Relaxed structures: amorphous SiO2/HfO2 with an oxide layer of 75% Na and 25% Zr

Each slab has the added oxide between SiO2 below and HfO2 above. Learned potentials melted, quenched and relaxed it. DFT then relaxed only its middle, for up to 12 steps.

A slab (Hf24Na6O103Si24Zr2), relaxed in r2SCAN:
159
Lattice="10.5 0 0 0 10.5 0 0 0 28" pbc="T T F"
O 7.506 3.908 5.015
O 5.923 6.235 5.205
O 10.264 2.8 5.293
Si 8.931 3.667 5.801
O 4.933 3.802 5.848
Si 6.281 4.722 5.776
O 3.517 6.931 5.834
O 5.306 8.948 5.847
O 1.143 0.468 5.923
O 2.437 2.69 5.929
O 4.754 1.205 6.141
O 9.44 5.187 6.111
Si 5.055 7.336 6.071
Si 0.943 2.064 6.208
O 1.452 8.335 6.329
Si 3.985 2.627 6.478
O 1.377 5.684 6.654
Si 2.263 7.018 6.837
Si 4.836 10.209 6.805
Si 1.723 9.815 6.908
O 8.547 2.899 7.184
O 3.308 9.922 7.233
O 6.855 5.044 7.266
Si 10.419 5.594 7.333
O 5.298 7.05 7.658
O 0.447 2.175 7.778
O 3.798 2.827 8.082
O 10.167 6.987 8.109
O 5.816 10.239 8.111
Si 6.586 6.3 8.25
O 7.691 7.498 8.315
O 1.031 9.946 8.329
Si 9.658 3 8.363
O 2.628 7.058 8.418
O 10.247 4.505 8.515
Si 9.1 7.59 9.157
Si 4.166 3.292 9.523
O 4.19 4.95 9.466
Si 5.351 0.458 9.581
O 5.366 2.127 9.703
O 8.996 2.465 9.726
O 6.744 5.538 9.661
Si 3.315 6.334 9.748
O 9.709 8.976 9.772
Si 0.664 9.731 9.864
O 3.918 10.28 10.003
O 4.173 7.604 10.319
O 8.922 6.745 10.518
O 2.995 2.91 10.555
O 0.533 0.607 10.687
O 1.817 8.867 10.658
O 6.24 0.126 10.916
Si 3.449 8.968 10.865
Si 7.667 5.771 10.995
O 2.303 5.93 10.96
Si 8.696 2.858 11.281
O 8.508 4.437 11.424
O 7.356 2.208 11.893
Si 3.202 2.708 12.146
O 6.823 6.375 12.129
Si 0.505 1.178 12.22
Si 6.093 1.238 12.17
O 9.997 2.463 12.168
O 4.698 2.107 12.337
Na 6.884 8.619 12.372
O 3.863 9.084 12.428
Na 10.164 7.446 12.511
Si 2.325 5.625 12.591
O 2.015 1.726 12.665
O 3.152 4.187 12.826
O 0.894 5.675 13.246
O 0.092 0.063 13.261
O 3.301 6.707 13.373
O 6.165 0.42 13.524
Na 5.539 5.261 13.53
Si 4.14 8.101 13.764
Na 9.473 4.554 14.022
O 5.645 7.645 13.995
O 8.61 8.142 13.954
Na 2.127 10.472 14.661
O 8.499 1.32 14.904
O 7.315 5.217 14.908
Zr 9.32 9.879 14.877
O 3.625 8.868 15.053
Na 1.689 6.827 15.199
Hf 7.24 7.402 15.306
Hf 6.677 0.927 15.413
O 0.475 8.789 15.371
O 7.433 9.527 15.636
O 5.79 2.814 16.044
O 9.628 3.983 16.363
Zr 7.516 4.228 16.628
O 8.399 6.524 16.745
O 5.772 7.76 16.819
O 5.407 0.136 16.862
O 2.42 5.084 16.893
O 9.687 10.328 16.949
O 2.45 2.562 16.973
O 2.404 10.353 17.019
O 5.702 5.121 17.13
O 2.436 7.781 17.091
Hf 4.154 8.94 17.193
Hf 4.165 3.761 17.292
Hf 0.82 9.066 17.324
Hf 0.793 3.771 17.36
O 7.632 2.046 17.76
Hf 9.241 0.944 18.519
Hf 2.425 1.136 18.529
O 0.435 2.183 18.503
Hf 2.382 6.369 18.54
O 0.382 7.457 18.469
Hf 5.94 0.991 18.579
O 4.34 2.296 18.636
Hf 5.902 6.562 18.564
Hf 9.046 6.55 18.636
O 7.708 4.93 18.833
O 4.147 7.541 18.804
O 0.671 4.954 18.948
O 3.962 4.939 18.989
O 4.111 10.233 18.997
O 7.527 7.62 19.071
O 0.696 10.244 19.052
O 7.592 10.368 19.09
O 2.352 0.867 20.674
O 5.853 0.871 20.674
O 9.353 0.866 20.675
O 2.351 6.114 20.658
O 5.848 6.118 20.657
O 9.355 6.114 20.661
O 2.352 3.584 20.858
O 5.854 3.589 20.861
O 9.356 3.585 20.856
O 2.351 8.839 20.865
O 5.853 8.843 20.868
O 9.351 8.839 20.865
Hf 0.604 4.701 21.14
Hf 4.102 4.7 21.139
Hf 7.605 4.701 21.137
Hf 0.602 9.953 21.157
Hf 4.102 9.953 21.156
Hf 7.603 9.955 21.158
Hf 2.351 7.36 22.247
Hf 5.851 7.361 22.247
Hf 9.352 7.362 22.248
Hf 2.353 2.116 22.256
Hf 5.854 2.119 22.256
Hf 9.355 2.119 22.255
O 0.605 0.82 22.632
O 4.103 0.819 22.631
O 7.603 0.821 22.633
O 0.605 6.065 22.616
O 4.101 6.064 22.615
O 7.6 6.066 22.611
O 0.602 3.263 22.674
O 4.101 3.262 22.672
O 7.606 3.264 22.671
O 0.6 8.507 22.678
O 4.1 8.505 22.676
O 7.603 8.507 22.68

A slab (Hf24Na6O103Si24Zr2), relaxed in r2SCAN:
159
Lattice="10.5 0 0 0 10.5 0 0 0 28" pbc="T T F"
O 0.204 5.249 5.01
O 2.096 7.242 5.143
O 9.776 2.42 5.264
O 7.37 8.236 5.348
O 7.091 1.838 5.41
O 10 7.893 5.365
O 4.869 7.239 5.479
O 8.949 10.359 5.474
Si 0.604 6.722 5.63
Si 10.411 3.842 5.846
Si 8.625 1.405 5.896
Si 8.78 8.806 5.947
O 4.255 3.054 6.015
Si 3.409 7.758 5.988
O 3.461 9.398 6.012
Si 6.324 7.329 6.2
Si 5.748 2.313 6.298
O 1.421 3.504 6.429
O 7.015 5.874 6.39
O 5.224 0.851 6.819
O 9.135 4.276 6.759
Si 2.862 2.906 6.936
Si 3.783 0.12 7.043
O 2.651 1.291 7.006
O 6.499 3.457 7.17
Si 7.624 4.631 7.214
O 0.657 6.54 7.247
O 8.755 1.414 7.539
O 3.221 7.095 7.466
O 8.639 8.682 7.595
O 6.136 8.044 7.664
Si 1.826 6.92 8.289
O 3.176 3.6 8.395
O 3.758 9.966 8.504
Si 7.291 8.768 8.554
O 7.843 4.937 8.777
O 7.026 10.352 8.802
O 1.463 8.388 8.903
Si 7.948 1.226 8.999
O 6.876 2.449 9.385
O 5.217 4.796 9.438
O 2.406 5.826 9.387
Si 2.63 9.398 9.487
Si 3.583 4.638 9.552
Si 6.744 4.096 9.773
O 1.823 0.212 10.008
O 7.481 8.255 10.116
O 8.985 1.059 10.172
Na 10.018 9.638 10.325
O 3.315 8.557 10.649
O 3.404 4.029 11.049
O 7.016 4.149 11.324
O 5.541 9.954 11.299
Si 6.612 8.727 11.449
Na 9.711 2.668 11.509
Si 1.972 0.547 11.598
Na 6.016 1.821 11.717
O 1.728 2.132 11.827
O 5.461 7.68 11.889
Si 4.217 9.024 11.956
O 3.411 0.141 12.201
O 0.858 10.049 12.248
Si 2.733 3.332 12.363
Na 5.633 5.496 12.426
O 7.522 9.157 12.738
O 1.743 4.448 12.986
O 3.45 8.346 13.235
O 3.906 2.71 13.286
O 0.742 6.923 13.447
Zr 1.547 8.76 13.643
O 7.551 1.116 13.657
O 10.092 1.872 13.704
Si 6.977 10.099 14.007
Si 1.216 5.51 14.091
O 5.404 10.43 14.18
Si 8.656 2.028 14.396
O 8.12 3.563 14.485
Hf 3.849 1.158 14.724
O 10.364 4.908 14.776
O 2.443 10.309 14.817
O 0.163 9.482 14.965
Zr 0.626 0.899 15.244
O 2.371 5.797 15.174
Na 9.325 7.766 15.175
O 7.609 9.415 15.315
O 2.159 2.297 15.365
Si 8.927 4.637 15.425
O 8.043 5.964 15.631
O 8.964 1.559 15.928
O 4.049 1.246 16.743
O 9.044 4.048 16.956
O 0.868 7.298 17.072
O 1.105 0.849 17.245
O 6.487 0.75 17.201
Hf 2.218 5.781 17.153
Na 2.253 9.216 17.206
O 1.121 4.047 17.28
O 6.239 7.634 17.296
Hf 7.434 9.394 17.32
O 6.599 4.042 17.411
Hf 2.506 2.499 17.48
O 3.679 4.258 17.489
Hf 7.797 2.291 17.593
Hf 7.533 6.032 17.626
O 8.741 7.859 17.666
O 3.531 6.905 18.05
O 8.829 0.077 18.1
O 3.921 9.546 18.648
Hf 5.025 0.674 18.668
Hf 5.151 3.973 18.809
Hf 10.319 4.129 18.796
Hf 10.396 7.481 18.762
Hf 10.473 0.686 18.89
Hf 4.973 7.849 18.863
O 9.182 2.441 18.987
O 9.048 5.756 18.953
O 3.881 2.297 19.058
O 6.118 5.866 19.243
O 0.781 9.318 19.244
O 6.432 9.452 19.238
O 6.434 2.334 19.274
O 1.202 2.425 19.288
O 1.135 5.819 19.255
O 5.191 0.621 20.941
O 10.442 0.622 20.94
O 5.191 4.121 20.943
O 10.442 4.12 20.937
O 5.191 7.62 20.939
O 10.441 7.626 20.939
O 2.47 0.625 21.134
O 7.72 0.619 21.14
O 2.47 4.124 21.136
O 7.718 4.117 21.136
O 2.469 7.626 21.131
O 7.719 7.622 21.138
Hf 1.356 2.374 21.422
Hf 6.604 2.368 21.426
Hf 1.355 5.876 21.42
Hf 6.605 5.87 21.425
Hf 1.353 9.375 21.42
Hf 6.605 9.371 21.425
Hf 3.939 0.622 22.526
Hf 9.193 0.62 22.528
Hf 3.941 4.123 22.527
Hf 9.192 4.119 22.523
Hf 3.939 7.624 22.523
Hf 9.192 7.623 22.526
O 5.236 2.371 22.899
O 10.487 2.374 22.896
O 2.795 5.876 22.947
O 5.238 5.875 22.899
O 8.047 5.87 22.948
O 10.488 5.875 22.893
O 5.23 9.371 22.893
O 10.483 9.375 22.895
O 2.794 2.375 22.951
O 8.045 2.371 22.953
O 2.788 9.375 22.95
O 8.04 9.371 22.958

A slab (Hf24Na6O103Si24Zr2), relaxed in r2SCAN:
159
Lattice="10.5 0 0 0 10.5 0 0 0 28" pbc="T T F"
O 7.592 0.254 5.147
O 5.003 0.852 5.137
O 8.409 8.034 5.152
O 2.281 0.068 5.423
O 10.147 10.115 5.373
O 7.334 5.437 5.524
O 4.732 4.597 5.587
O 6.743 2.852 5.692
Si 8.635 9.6 5.674
Si 6.46 1.243 5.807
Si 3.574 0.929 5.935
O 3.147 2.494 5.89
O 2.041 4.934 5.86
O 9.927 5.965 5.957
Si 8.407 6.592 5.982
Si 6.264 4.363 6.142
Si 3.355 4.049 6.275
Si 0.918 10.482 6.321
Si 0.693 5.272 6.728
O 0.814 1.424 7.044
O 8.428 9.501 7.283
O 3.861 0.274 7.411
O 6.341 0.931 7.399
O 0.218 3.897 7.393
O 7.872 6.981 7.474
O 0.94 9.397 7.525
O 5.873 8.886 7.59
O 6.105 4.55 7.774
O 3.555 4.084 7.901
O 1.153 6.205 7.956
Si 7.405 8.448 7.979
Si 0.314 2.493 8.134
Si 5.293 10.36 8.052
O 9.287 2.164 8.527
Si 4.897 4.13 8.814
Na 8.13 5.245 9.085
Si 0.532 9.427 9.144
O 1.297 2.496 9.408
O 9.7 10.3 9.442
O 5.275 2.7 9.463
Si 0.922 6.478 9.518
O 0.215 7.919 9.579
O 7.604 8.381 9.573
O 5.163 10.332 9.641
Si 9.055 1.221 9.856
O 4.716 5.285 9.905
O 4.191 7.877 9.921
O 7.492 1.288 10.213
O 10.312 5.48 10.184
O 1.674 9.937 10.178
O 2.28 6.227 10.293
Si 6.365 2.4 10.652
O 7.147 3.856 10.737
Si 3.846 6.448 10.697
Si 4.754 9.168 10.7
Si 0.981 2.369 11.007
O 9.956 1.787 11.089
O 7.496 6.406 11.233
Si 7.456 8.06 11.177
O 6.012 8.702 11.588
O 1.069 3.792 11.72
Si 2.171 10.3 11.705
O 2.053 1.433 11.759
Si 0.042 5.045 11.779
O 3.726 9.824 11.754
Si 7.57 4.911 11.919
O 5.647 1.967 11.995
O 4.12 6.486 12.232
O 8.455 8.768 12.187
O 9.096 4.523 12.254
O 0.536 6.247 12.686
O 1.498 9.715 13.02
O 6.714 4.732 13.237
Na 3.692 4.883 13.732
Na 4.176 8.288 13.675
Zr 5.664 1.584 13.982
Hf 8.008 9.238 14.132
O 7.375 0.588 14.208
Si 0.858 5.974 14.331
O 6.626 7.866 14.342
O 1.578 4.568 14.414
O 4.437 0.252 14.692
Na 1.433 2.404 14.739
O 9.724 8.499 14.73
Zr 6.714 5.961 14.844
O 1.692 7.32 14.786
O 4.888 3.118 14.894
Hf 1.076 9.265 14.956
O 9.903 5.95 15.098
O 0.147 0.544 15.414
O 5.086 5.619 15.635
O 2.586 9.477 16.412
O 7.821 5.928 16.526
O 2.872 2.142 16.626
Na 9.584 4.145 16.637
Hf 9.46 7.298 16.608
O 8.107 9.171 16.568
Hf 4.142 0.376 16.718
Hf 4.283 3.792 16.744
O 8.502 2.055 16.821
O 2.956 5.258 16.798
Na 4.121 7.323 16.941
Hf 9.47 0.308 17.019
O 0.184 8.895 17.095
O 5.503 1.758 17.24
O 5.353 9.468 17.286
O 0.165 6.292 17.7
O 5.904 4.109 17.904
O 0.678 3.684 18.057
O 0.477 0.576 18.341
Hf 7.17 2.31 18.252
Hf 1.778 5.417 18.313
Hf 6.925 8.921 18.307
Hf 1.772 9.214 18.304
Hf 1.799 2.168 18.358
Hf 7.031 5.678 18.407
O 5.823 7.208 18.459
O 3.103 0.295 18.707
O 8.006 0.323 18.738
O 2.653 7.434 18.724
O 8.391 7.408 18.68
O 3.197 3.714 18.831
O 8.257 3.949 18.852
O 1.876 2.111 20.436
O 7.125 2.115 20.447
O 1.873 5.615 20.441
O 1.872 9.106 20.436
O 7.119 9.11 20.449
O 7.121 5.617 20.453
O 4.405 2.11 20.638
O 9.652 2.112 20.642
O 4.404 5.611 20.634
O 9.65 5.612 20.641
O 4.401 9.108 20.643
O 9.648 9.108 20.645
Hf 3.292 0.359 20.92
Hf 8.54 0.36 20.931
Hf 3.29 3.86 20.919
Hf 8.537 3.861 20.934
Hf 3.287 7.359 20.922
Hf 8.534 7.36 20.936
Hf 0.63 2.108 22.025
Hf 5.875 2.109 22.031
Hf 0.624 5.609 22.027
Hf 5.869 5.609 22.035
Hf 0.628 9.106 22.026
Hf 5.873 9.108 22.035
O 1.923 0.357 22.39
O 7.17 0.362 22.402
O 1.923 3.856 22.394
O 7.169 3.857 22.409
O 1.923 7.362 22.401
O 7.169 7.364 22.414
O 4.728 0.361 22.454
O 9.983 0.36 22.454
O 4.726 3.862 22.451
O 9.982 3.862 22.456
O 4.726 7.356 22.454
O 9.981 7.357 22.458

A slab (Hf24Na6O103Si24Zr2), relaxed in r2SCAN:
159
Lattice="10.5 0 0 0 10.5 0 0 0 29" pbc="T T F"
O 1.678 7.81 5.463
O 2.26 10.498 5.696
O 1.025 2.388 5.906
O 9.948 6.637 5.928
O 1.518 5.007 5.961
O 4.038 8.484 6.115
O 7.526 5.428 6.234
Si 1.042 6.544 6.245
Si 2.509 8.99 6.221
Si 2.102 1.363 6.571
O 3.497 2.172 6.561
O 5.747 3.474 6.636
O 5.216 6.1 6.596
O 5.687 0.768 6.721
Si 0.705 3.779 6.681
O 9.637 4.157 6.654
Si 9.001 5.64 6.783
Si 6.244 4.941 7.082
Si 4.938 7.596 7.124
Si 4.978 2.168 7.176
O 6.199 8.6 7.396
O 1.365 6.654 7.844
O 2.074 9.091 7.774
Si 6.011 10.142 7.862
O 1.629 1.094 8.12
O 0.963 3.523 8.283
O 8.922 6.267 8.275
O 7.383 0.137 8.53
O 4.189 7.248 8.492
O 9.574 1.588 8.579
O 6.573 4.87 8.689
O 4.911 2.234 8.819
Si 1.471 7.997 8.769
Si 0.591 2.062 8.923
O 4.709 10.22 8.888
O 10.448 8.305 9.196
Si 8.236 1.189 9.398
O 7.426 2.566 9.474
Si 9.551 6.978 9.576
Si 4.624 1.013 9.871
Si 7.092 4.041 9.977
Si 3.872 7.262 10.073
O 2.357 7.873 10.118
O 0.02 5.963 10.428
O 0.748 1.961 10.509
O 3.901 5.733 10.509
O 8.497 4.501 10.604
O 8.447 7.541 10.623
O 8.33 0.483 10.864
O 3.358 0.95 10.878
O 5.847 1.088 10.896
O 4.841 8.102 11.064
O 6.023 4.235 11.156
O 3.595 3.398 11.415
Si 9.741 4.986 11.492
Na 10.24 9.815 11.534
Si 4.519 4.691 11.57
Si 7.003 0.553 11.852
Si 0.488 2.227 12.13
Si 3.37 1.992 12.166
O 0.089 3.828 12.176
Si 8.432 7.377 12.265
Si 5.686 8.229 12.447
O 6.552 9.588 12.371
O 6.842 7.03 12.578
O 9.186 5.964 12.672
O 10.056 1.176 12.778
O 1.937 2.105 12.87
O 4.49 5.293 13.048
O 7.221 1.497 13.117
O 9.103 8.543 13.081
O 4.441 1.701 13.322
O 4.942 7.987 13.828
Na 8.92 0.158 14.276
Zr 5.777 5.961 14.521
Zr 5.957 2.095 14.57
O 6.144 3.971 14.814
Na 9.585 7.018 14.777
Na 2.735 7.815 14.757
O 3.01 9.925 15.118
Na 2.509 4.784 15.158
O 1.034 6.516 15.623
O 7.47 6.53 15.586
Na 5.228 9.163 15.707
O 7.267 1.093 15.809
O 4.326 6.263 15.8
Si 2.759 0.659 16.013
O 1.374 1.517 16.122
O 4.161 1.59 16.178
O 9.49 7.703 17.41
Hf 7.772 6.477 17.524
Hf 0.821 6.595 17.481
O 2.643 7.822 17.526
O 9.553 10.315 17.532
O 2.528 5.191 17.62
O 9.579 5.196 17.61
O 5.994 7.696 17.556
O 2.687 0.2 17.718
Hf 7.794 0.916 17.686
O 6.039 5.171 17.697
O 6.002 10.257 17.703
Hf 4.28 6.534 17.802
Hf 0.543 1.171 17.931
O 9.245 2.302 18.143
Hf 4.622 1.184 18.158
O 6.424 2.253 18.411
O 1.04 2.807 18.955
O 4.072 2.847 19.073
Hf 9.522 8.923 19.11
Hf 2.555 9.059 19.15
Hf 5.934 4.005 19.232
Hf 9.682 4.015 19.157
O 0.811 7.973 19.247
Hf 6.099 8.898 19.228
Hf 2.508 4.115 19.261
O 7.816 7.753 19.323
O 4.28 7.945 19.427
O 7.819 4.824 19.637
O 7.817 10.358 19.597
O 0.795 10.489 19.596
O 0.78 5.24 19.707
O 4.291 5.293 19.67
O 4.303 10.463 19.716
O 2.547 4.007 21.34
O 6.05 4.007 21.341
O 9.55 4.008 21.343
O 2.549 9.257 21.328
O 6.046 9.259 21.329
O 9.55 9.262 21.327
O 2.548 1.283 21.523
O 6.049 1.283 21.527
O 9.549 1.288 21.525
O 2.549 6.531 21.534
O 6.05 6.531 21.533
O 9.55 6.534 21.523
Hf 0.798 0.168 21.811
Hf 4.297 0.167 21.809
Hf 7.799 0.17 21.81
Hf 0.798 5.416 21.824
Hf 4.299 5.417 21.825
Hf 7.8 5.416 21.825
Hf 2.549 2.749 22.919
Hf 6.049 2.749 22.921
Hf 9.549 2.75 22.923
Hf 2.549 8.005 22.916
Hf 6.05 8.006 22.915
Hf 9.55 8.004 22.91
O 0.799 1.6 23.341
O 4.297 1.6 23.339
O 7.799 1.6 23.343
O 0.8 4.042 23.296
O 4.298 4.042 23.294
O 7.798 4.042 23.297
O 0.794 6.855 23.345
O 4.299 6.855 23.348
O 7.803 6.856 23.345
O 0.798 9.295 23.281
O 4.297 9.296 23.282
O 7.795 9.295 23.279

A slab (Hf24Na6O103Si24Zr2), relaxed in r2SCAN:
159
Lattice="10.5 0 0 0 10.5 0 0 0 29" pbc="T T F"
O 5.72 2.302 5.537
O 0.426 2.668 5.472
O 3.056 2.138 5.595
O 8.345 2.953 5.625
O 6.562 4.777 6.103
Si 6.883 3.196 6.233
Si 9.728 3.36 6.333
Si 4.426 1.811 6.386
Si 1.737 2.535 6.428
O 4.343 6.039 6.427
O 10.031 4.957 6.458
O 3.531 8.483 6.506
O 1.696 6.511 6.606
O 4.562 0.267 6.762
Si 3.181 6.99 7.008
O 1.871 3.975 7.197
Si 5.746 5.693 7.152
Si 0.891 5.282 7.298
O 1.403 1.349 7.504
O 6.633 6.939 7.64
Si 4.098 9.515 7.628
O 4.299 2.592 7.809
O 6.863 2.815 7.827
O 9.836 2.84 7.887
O 9.449 0.381 8.362
Si 0.095 1.511 8.46
O 5.412 4.876 8.513
O 5.341 8.984 8.518
Si 5.512 3.273 8.628
O 3.284 7.019 8.642
O 7.892 8.933 8.69
O 0.522 5.616 8.836
Si 6.588 8.017 8.844
O 2.936 9.624 8.78
Si 8.394 10.259 9.45
Si 2.732 8.212 9.65
O 7.178 0.792 9.825
O 1.158 7.939 9.899
O 0.679 1.635 9.956
O 5.492 2.819 10.139
Si 0.407 6.516 10.161
O 6.691 7.226 10.255
O 9.342 6.786 10.388
Na 3.271 0.995 10.809
Si 6.446 1.73 10.932
O 9.011 9.841 10.874
O 3.525 8.31 11.049
O 9.799 3.526 11.174
Si 7.95 6.778 11.201
Si 0.467 2.423 11.353
O 1.117 5.771 11.393
O 1.862 3.213 11.629
O 7.481 2.664 11.733
O 7.738 5.254 11.737
O 5.344 1.099 11.876
Si 8.496 3.855 12.096
O 2.003 9.988 12.229
Si 1.848 4.702 12.375
O 8.048 7.852 12.395
Si 8.598 9.396 12.411
O 0.177 1.339 12.517
Si 3.154 8.826 12.586
Na 5.253 3.822 12.815
O 3.342 5.093 12.753
O 10.053 9.333 13.143
O 7.575 10.387 13.105
Si 0.751 10.434 13.185
O 4.369 9.557 13.319
O 8.955 3.805 13.62
O 2.581 7.681 13.55
O 0.954 4.54 13.72
Zr 5.666 0.556 13.917
O 6.503 2.423 14.291
Na 8.625 1.576 14.465
Hf 3.604 6.147 14.581
O 1.206 0.06 14.694
Si 10.227 3.98 14.692
O 4.244 1.538 15
O 4.808 4.575 15.013
O 0.032 2.565 15.341
Na 0.322 7.302 15.346
O 4.959 7.335 15.303
Na 2.285 2.33 15.581
Na 3.49 9.438 15.571
O 9.787 5.157 15.703
O 6.31 0.096 15.823
Zr 5.431 2.929 15.877
O 2.177 6.011 15.906
O 8.934 10.447 16.054
Hf 0.399 0.18 16.631
Si 7.525 10.19 16.77
O 7.353 5.66 16.934
O 2.408 0.427 17.016
Hf 5.922 6.915 17.015
O 7.116 2.987 17.223
O 7.289 8.591 17.201
O 3.535 3.554 17.311
O 0.48 8.825 17.28
Hf 9.077 4.914 17.607
Hf 2.342 5.223 17.711
O 4.134 8.791 17.688
O 0.593 4.086 17.76
O 4.249 6.041 17.924
O 10.411 1.226 18.223
O 7.475 0.329 18.314
O 9.74 6.506 18.5
Hf 3.502 0.074 18.569
O 5.047 1.492 18.555
Hf 7.128 2.353 19.019
O 2.047 6.79 18.988
O 6.073 7.209 19.07
Hf 0.388 8.033 19.088
Hf 0.609 2.704 19.214
Hf 3.947 3.045 19.226
Hf 3.962 7.634 19.246
O 8.973 3.537 19.31
Hf 7.247 8.829 19.267
O 2.417 1.634 19.398
O 5.781 3.773 19.707
O 2.256 4.165 19.708
O 9.223 9.111 19.732
O 2.327 9.25 19.682
O 5.46 9.548 19.805
O 0.426 8.048 21.346
O 3.927 8.049 21.347
O 7.431 8.044 21.349
O 0.426 2.797 21.357
O 3.928 2.797 21.354
O 7.436 2.795 21.357
O 0.426 0.075 21.541
O 3.93 0.075 21.543
O 7.429 0.072 21.538
O 0.424 5.322 21.549
O 7.429 5.321 21.549
O 3.926 5.321 21.55
Hf 2.174 4.208 21.839
Hf 5.677 4.209 21.841
Hf 9.176 4.204 21.844
Hf 2.176 9.461 21.827
Hf 5.678 9.458 21.83
Hf 9.177 9.455 21.826
Hf 0.426 1.54 22.936
Hf 3.929 1.544 22.936
Hf 7.43 1.537 22.936
Hf 0.425 6.796 22.933
Hf 3.924 6.797 22.933
Hf 7.427 6.794 22.935
O 2.179 2.834 23.311
O 5.676 2.835 23.31
O 9.178 2.832 23.319
O 2.173 8.088 23.299
O 5.673 8.089 23.305
O 9.177 8.087 23.305
O 2.177 0.393 23.355
O 5.681 0.393 23.359
O 9.175 0.388 23.357
O 2.174 5.647 23.363
O 5.676 5.649 23.363
O 9.174 5.645 23.366

A slab (Hf24Na6O103Si24Zr2), relaxed in r2SCAN:
159
Lattice="10.5 0 0 0 10.5 0 0 0 29" pbc="T T F"
O 8.34 2.939 5.482
O 9.342 5.638 5.722
O 2.795 9.296 5.913
O 0.24 7.899 6.046
O 4.373 0.968 6.07
O 0.444 3.66 6.081
Si 9.357 4.074 6.168
O 2.63 5.498 6.187
O 7.881 7.636 6.443
O 5.598 9.187 6.493
O 5.832 3.13 6.611
Si 9.432 7.019 6.589
Si 4.148 9.952 6.618
O 2.979 3.093 6.687
Si 1.805 4.212 6.812
O 5.072 6.774 6.78
Si 1.552 8.604 6.785
Si 4.413 2.364 6.919
Si 7.42 2.819 6.891
Si 6.339 7.835 7.057
Si 3.541 6.37 7.235
O 8.438 3.956 7.567
O 2.469 7.542 7.65
O 0.802 9.751 7.649
O 7.462 1.465 7.824
O 9.897 6.681 8.13
O 3.784 10.035 8.21
O 1.189 4.68 8.269
O 4.423 2.023 8.507
O 3.766 5.393 8.51
O 6.7 7.83 8.634
Si 0.62 0.262 8.888
O 9.77 1.144 8.875
O 1.883 1.278 8.889
Si 3.447 0.871 9.072
Si 0.252 5.694 9.13
Si 8.202 1.289 9.278
O 5.98 5.611 9.907
O 9.778 4.745 10.031
Si 4.367 5.428 9.983
O 7.741 2.646 10.055
Si 6.736 7.056 10.06
O 0.533 9.733 10.117
O 7.836 0.084 10.305
O 1.1 6.485 10.29
O 8.201 6.724 10.643
O 3.726 0.888 10.658
O 3.879 4.09 10.711
O 3.783 6.679 10.794
Na 1.663 2.814 11.032
O 5.965 7.971 11.132
Si 8.964 5.435 11.275
O 3.511 9.065 11.441
Si 7.375 2.93 11.616
Si 4.471 7.829 11.708
Si 0.5 9.731 11.727
Si 0.966 6.691 11.926
Si 3.273 0.056 12.005
Si 7.999 0.086 11.977
O 5.816 2.966 11.979
O 8.021 4.366 11.998
O 1.643 0.3 12.14
Si 4.356 3.616 12.22
O 10.07 5.957 12.334
O 0.841 8.258 12.275
O 9.591 10.219 12.296
O 8.073 1.712 12.418
O 3.148 2.695 12.665
O 2.091 6.071 12.911
O 7.019 9.796 12.86
O 4.464 4.887 13.225
O 4.396 7.411 13.271
O 3.876 0.22 13.455
Si 3.507 6.102 13.776
Na 9.475 1.167 14.272
O 0.956 2.179 14.503
Zr 3.129 1.84 14.601
Na 5.927 10.451 14.609
O 5.1 2.15 14.911
O 3.343 6.236 15.349
Na 5.961 6.597 15.462
O 2.851 3.743 15.654
O 7.132 4.603 15.666
O 7.933 1.413 15.903
O 10.077 4.623 16.044
Na 0.9 6.51 15.951
Hf 6.538 2.813 16.066
Zr 0.912 3.171 16.155
O 2.579 1.062 16.33
O 7.736 7.02 16.711
Hf 8.434 5.173 17.155
Hf 3.543 4.844 17.264
O 4.919 6.292 17.54
O 10.342 2.321 17.633
O 5.063 3.022 17.615
Na 3.491 8.199 17.668
O 7.359 9.936 17.679
O 9.928 9.923 17.75
O 4.625 10.248 17.703
O 7.757 3.118 17.815
O 9.904 6.632 17.812
Hf 8.556 1.118 17.893
O 2.062 5.909 17.91
Hf 8.531 8.299 18.027
Hf 3.527 1.42 18.064
O 2.315 3.284 18.145
O 7.206 5.123 18.982
O 1.707 8.347 18.959
O 1.888 0.956 19.172
Hf 5.885 9.969 19.203
O 7.041 1.281 19.303
Hf 5.721 6.515 19.337
Hf 0.727 6.574 19.274
O 7.037 8.091 19.308
Hf 0.754 2.757 19.391
Hf 6.289 3.213 19.364
Hf 0.626 9.889 19.379
O 10.483 4.631 19.663
O 4.697 4.667 19.712
O 4.603 8.25 19.73
O 9.813 1.221 19.754
O 4.62 1.293 19.772
O 9.783 8.221 19.762
O 2.797 2.968 21.333
O 8.049 2.968 21.323
O 2.799 6.467 21.335
O 8.05 6.468 21.323
O 2.797 9.97 21.334
O 8.048 9.969 21.324
O 0.076 2.965 21.524
O 5.323 2.964 21.529
O 0.077 6.465 21.522
O 5.324 6.463 21.527
O 0.075 9.963 21.525
O 5.323 9.964 21.529
Hf 4.21 1.214 21.821
Hf 9.462 1.214 21.809
Hf 4.21 4.713 21.82
Hf 9.462 4.714 21.808
Hf 4.211 8.213 21.819
Hf 9.463 8.214 21.808
Hf 1.545 2.963 22.916
Hf 6.799 2.963 22.91
Hf 1.545 6.463 22.916
Hf 6.799 6.463 22.91
Hf 1.545 9.963 22.917
Hf 6.799 9.963 22.911
O 0.399 1.214 23.337
O 2.839 1.217 23.293
O 5.652 1.213 23.342
O 8.092 1.216 23.281
O 0.398 4.715 23.338
O 2.839 4.714 23.292
O 5.652 4.713 23.341
O 8.092 4.716 23.279
O 0.398 8.213 23.338
O 2.84 8.216 23.29
O 5.652 8.213 23.341
O 8.091 8.215 23.278
